Relaxed surfaces of SrVO3 (Pm-3m)

Miller indices refer to the conventional cell with roughly a = 3.8 Å. A slab's termination, or an adsorbate's site, needn't be the most stable one. Unless it was free, the lattice is the bulk crystal's, which may come from another functional.

A (211) slab (42 O, 14 Sr and 14 V atoms), relaxed in r2SCAN with the first 26 atoms held:
70
Lattice="5.414 0 0 0 13.2615 0 0 0 26.3402" pbc="T T F"
Sr 0 1.105 11.607
O 2.707 1.105 11.607
V 0 4.42 11.607
Sr 0 7.736 11.607
O 2.707 7.736 11.607
V 0 11.051 11.607
O 1.353 5.526 12.389
O 4.06 5.526 12.389
O 1.353 12.156 12.389
O 4.06 12.156 12.389
V 2.707 0 13.17
O 0 3.315 13.17
Sr 2.707 3.315 13.17
V 2.707 6.631 13.17
O 0 9.946 13.17
Sr 2.707 9.946 13.17
O 1.353 1.105 13.952
O 4.06 1.105 13.952
O 1.353 7.736 13.952
O 4.06 7.736 13.952
V 0 2.21 14.733
Sr 0 5.526 14.733
O 2.707 5.526 14.733
V 0 8.841 14.733
Sr 0 12.156 14.733
O 2.707 12.156 14.733
O 5.412 5.696 7.278
O 0.002 12.327 7.278
Sr 5.412 3.427 8.448
Sr 0.002 10.058 8.448
O 2.705 3.463 8.526
O 2.709 10.094 8.526
V 5.413 0.061 8.607
V 0.001 6.692 8.607
O 1.357 1.09 9.007
O 4.054 1.089 9.003
O 1.36 7.719 9.003
O 4.057 7.721 9.007
V 2.706 2.351 9.855
O 0.001 5.544 9.942
V 2.708 8.982 9.855
O 5.413 12.175 9.942
Sr 2.707 5.541 10.174
Sr 2.707 12.172 10.174
O 1.335 3.314 10.758
O 4.079 3.314 10.756
O 1.335 9.945 10.756
O 4.079 9.945 10.758
O 1.335 3.317 15.582
O 4.079 3.317 15.584
O 1.335 9.948 15.584
O 4.079 9.947 15.582
Sr 2.707 1.089 16.166
Sr 2.707 7.72 16.166
O 0.001 1.087 16.398
O 5.413 7.717 16.398
V 2.706 4.28 16.485
V 2.708 10.91 16.485
O 1.357 5.541 17.333
O 4.054 5.542 17.337
O 1.36 12.173 17.337
O 4.057 12.172 17.333
V 5.413 6.569 17.733
V 0.001 13.2 17.733
O 2.705 3.168 17.814
O 2.709 9.798 17.814
Sr 5.412 3.204 17.892
Sr 0.002 9.834 17.892
O 5.412 0.934 19.062
O 0.002 7.565 19.062

A (211) slab (42 O, 14 Sr and 14 V atoms), relaxed in r2SCAN with the first 30 atoms held:
70
Lattice="5.414 0 0 0 13.2615 0 0 0 25.5587" pbc="T T F"
O 1.353 3.315 10.826
O 4.06 3.315 10.826
O 1.353 9.946 10.826
O 4.06 9.946 10.826
O 0 1.105 11.607
Sr 2.707 1.105 11.607
V 2.707 4.42 11.607
O 0 7.736 11.607
Sr 2.707 7.736 11.607
V 2.707 11.051 11.607
O 1.353 5.526 12.389
O 4.06 5.526 12.389
O 1.353 12.156 12.389
O 4.06 12.156 12.389
V 0 0 13.17
Sr 0 3.315 13.17
O 2.707 3.315 13.17
V 0 6.631 13.17
Sr 0 9.946 13.17
O 2.707 9.946 13.17
O 1.353 1.105 13.952
O 4.06 1.105 13.952
O 1.353 7.736 13.952
O 4.06 7.736 13.952
V 2.707 2.21 14.733
O 0 5.526 14.733
Sr 2.707 5.526 14.733
V 2.707 8.841 14.733
O 0 12.156 14.733
Sr 2.707 12.156 14.733
O 1.434 5.677 7.757
O 3.98 5.677 7.757
O 1.434 12.308 7.757
O 3.98 12.308 7.757
Sr 2.707 3.337 8.477
V 2.707 6.416 8.501
Sr 2.707 9.968 8.477
V 2.707 13.047 8.501
O 0 3.334 8.57
O 0 9.965 8.57
O 1.391 1.222 9.234
O 4.023 1.222 9.234
O 1.391 7.853 9.234
O 4.023 7.853 9.234
V 0 2.205 9.821
V 0 8.835 9.821
Sr 0 5.533 9.937
Sr 0 12.164 9.937
O 2.707 5.563 10.053
O 2.707 12.194 10.053
O 1.38 3.332 15.586
O 4.034 3.332 15.586
O 1.38 9.963 15.586
O 4.034 9.963 15.586
Sr 0 1.115 16.153
Sr 0 7.745 16.153
O 2.707 1.178 16.541
V 0 4.268 16.453
O 2.707 7.809 16.541
V 0 10.898 16.453
O 1.307 5.515 17.411
O 4.107 5.515 17.411
O 1.307 12.146 17.411
O 4.107 12.146 17.411
V 2.707 6.461 17.655
V 2.707 13.091 17.655
O 0 3.144 17.809
Sr 2.707 3.295 17.829
O 0 9.775 17.809
Sr 2.707 9.926 17.829

A (210) slab (36 O, 12 Sr and 12 V atoms, net moment 3.7 μB), relaxed in r2SCAN with the first 24 atoms held:
60
Lattice="7.6565 0 0 -3.8283 8.5603 0 0 0 25.6723" pbc="T T F"
O 0 3.424 11.124
O 3.828 3.424 11.124
Sr -1.914 7.704 11.124
Sr 1.914 7.704 11.124
O 0 0.856 11.98
O 3.828 0.856 11.98
O -1.914 5.136 11.98
V 0 5.136 11.98
O 1.914 5.136 11.98
V 3.828 5.136 11.98
Sr 1.914 2.568 12.836
Sr 5.742 2.568 12.836
O 0 6.848 12.836
O 3.828 6.848 12.836
V 0 0 13.692
O 1.914 0 13.692
V 3.828 0 13.692
O 5.742 0 13.692
O 0 4.28 13.692
O 3.828 4.28 13.692
O 0 1.712 14.548
O 3.828 1.712 14.548
Sr -1.914 5.992 14.548
Sr 1.914 5.992 14.548
O 0.573 7.446 7.063
O 2.871 5.901 7.69
Sr 5.558 0.948 7.793
O -1.993 6.45 8.136
V -0.239 7.006 8.443
O -0.148 2.567 8.611
V 3.959 6.736 8.594
O 3.943 2.557 8.656
O 3.567 8.377 9.064
Sr 1.938 4.081 9.293
O 0.054 8.468 9.45
Sr 5.757 4.153 9.537
O 0.113 5.857 9.875
V 3.79 1.731 10.246
V -0.004 1.792 10.183
O 3.876 5.965 10.158
O 5.745 1.638 10.317
O 1.883 1.665 10.276
V 3.866 3.405 15.426
O 1.912 3.498 15.355
O 5.773 3.472 15.396
V 0.004 3.344 15.489
O -0.047 7.731 15.514
O 3.715 7.839 15.798
Sr 1.899 0.983 16.135
O 3.774 5.228 16.222
Sr 5.719 1.055 16.379
O 0.262 5.32 16.609
O 3.714 2.579 17.017
O 0.148 2.569 17.062
V -0.131 6.96 17.079
V 4.067 6.691 17.229
O -1.835 7.246 17.536
Sr 2.098 4.188 17.879
O 0.958 7.795 17.982
O 3.255 6.25 18.61

A (110) slab (24 O, 8 Sr and 8 V atoms), relaxed in r2SCAN with the first 16 atoms held:
40
Lattice="5.414 0 0 0 7.6565 0 0 0 26.228" pbc="T T F"
V 2.707 0 11.76
Sr 0 1.914 11.76
O 2.707 1.914 11.76
V 2.707 3.828 11.76
Sr 0 5.742 11.76
O 2.707 5.742 11.76
O 1.353 0 13.114
O 4.06 0 13.114
O 1.353 3.828 13.114
O 4.06 3.828 13.114
V 0 0 14.467
O 0 1.914 14.467
Sr 2.707 1.914 14.467
V 0 3.828 14.467
O 0 5.742 14.467
Sr 2.707 5.742 14.467
O 1.382 0 7.886
O 1.382 3.828 7.886
V 0.159 0 9.039
O 5.243 1.914 9
V 0.159 3.828 9.039
O 5.243 5.742 9
Sr 2.668 1.914 9.093
Sr 2.668 5.742 9.093
O 3.896 0 10.236
O 3.896 3.828 10.236
O 1.217 0 10.483
O 1.217 3.828 10.483
O 3.924 0 15.745
O 3.924 3.828 15.745
O 1.189 0 15.992
O 1.189 3.828 15.992
Sr 5.375 1.914 17.135
Sr 5.375 5.742 17.135
V 2.866 0 17.189
O 2.536 1.914 17.228
V 2.866 3.828 17.189
O 2.536 5.742 17.228
O 4.089 0 18.342
O 4.089 3.828 18.342

A (100) slab (18 O, 6 Sr and 6 V atoms), relaxed in r2SCAN with the first 10 atoms held:
30
Lattice="5.414 0 0 0 5.414 0 0 0 24.9707" pbc="T T F"
V 0 0 11.528
O 1.353 1.353 11.528
O 4.06 1.353 11.528
V 2.707 2.707 11.528
O 1.353 4.06 11.528
O 4.06 4.06 11.528
O 0 0 13.442
Sr 2.707 0 13.442
Sr 0 2.707 13.442
O 2.707 2.707 13.442
O 1.353 1.353 7.703
O 4.06 1.353 7.703
O 1.353 4.06 7.703
O 4.06 4.06 7.703
V 0 0 7.822
V 2.707 2.707 7.822
Sr 2.707 0 9.544
Sr 0 2.707 9.544
O 0 0 9.599
O 2.707 2.707 9.599
V 0 0 15.364
O 1.353 1.353 15.35
O 4.06 1.353 15.35
V 2.707 2.707 15.364
O 1.353 4.06 15.35
O 4.06 4.06 15.35
Sr 2.707 0 17.061
Sr 0 2.707 17.061
O 0 0 17.247
O 2.707 2.707 17.247
